Relaxed crystal structures

KNb2S4 (Pmm2), relaxed in r2SCAN:
{"group": "Pmm2", "cell": {"a": 6.772, "b": 8.034, "c": 5.863}, "sites": [["K", "1b", 0, 0.5, 0.3333], ["K", "1d", 0.5, 0.5, 0.7103], ["Nb", "1a", 0, 0, 0.3517], ["Nb", "1c", 0.5, 0, 0.3548], ["Nb", "2e", 0.2515, 0, 0.8582], ["S", "2g", 0, 0.1916, 0.0183], ["S", "2h", 0.5, 0.1923, 0.0266], ["S", "4i", 0.2494, 0.1913, 0.5226]]}

NaNb2O4 (Pmm2), relaxed in r2SCAN:
{"group": "Pmm2", "cell": {"a": 5.897, "b": 6.038, "c": 5.085}, "sites": [["Na", "1b", 0, 0.5, 0.325], ["Na", "1d", 0.5, 0.5, 0.7008], ["Nb", "1a", 0, 0, 0.3571], ["Nb", "1c", 0.5, 0, 0.3409], ["Nb", "2e", 0.2438, 0, 0.8547], ["O", "2g", 0, 0.2029, 0.024], ["O", "2h", 0.5, 0.2021, 0.0064], ["O", "4i", 0.2541, 0.2051, 0.5173]]}

KNb2Se4 (Pmm2), relaxed in r2SCAN:
{"group": "Pmm2", "cell": {"a": 7.042, "b": 8.413, "c": 6.1}, "sites": [["K", "1b", 0, 0.5, 0.3333], ["K", "1d", 0.5, 0.5, 0.6969], ["Nb", "1a", 0, 0, 0.34], ["Nb", "1c", 0.5, 0, 0.3437], ["Nb", "2e", 0.2522, 0, 0.8574], ["Se", "2g", 0, 0.1972, 0.0108], ["Se", "2h", 0.5, 0.1983, 0.0206], ["Se", "4i", 0.2495, 0.1933, 0.5167]]}

BaNb2O3N (Pmm2), relaxed in r2SCAN:
{"group": "Pmm2", "cell": {"a": 5.978, "b": 6.621, "c": 5.19}, "sites": [["Ba", "1b", 0, 0.5, 0.325], ["Ba", "1d", 0.5, 0.5, 0.735], ["Nb", "1a", 0, 0, 0.385], ["Nb", "1c", 0.5, 0, 0.3699], ["Nb", "2e", 0.2539, 0, 0.8938], ["O", "2g", 0, 0.1855, 0.0528], ["N", "2h", 0.5, 0.1894, 0.0518], ["O", "4i", 0.2424, 0.1916, 0.5523]]}
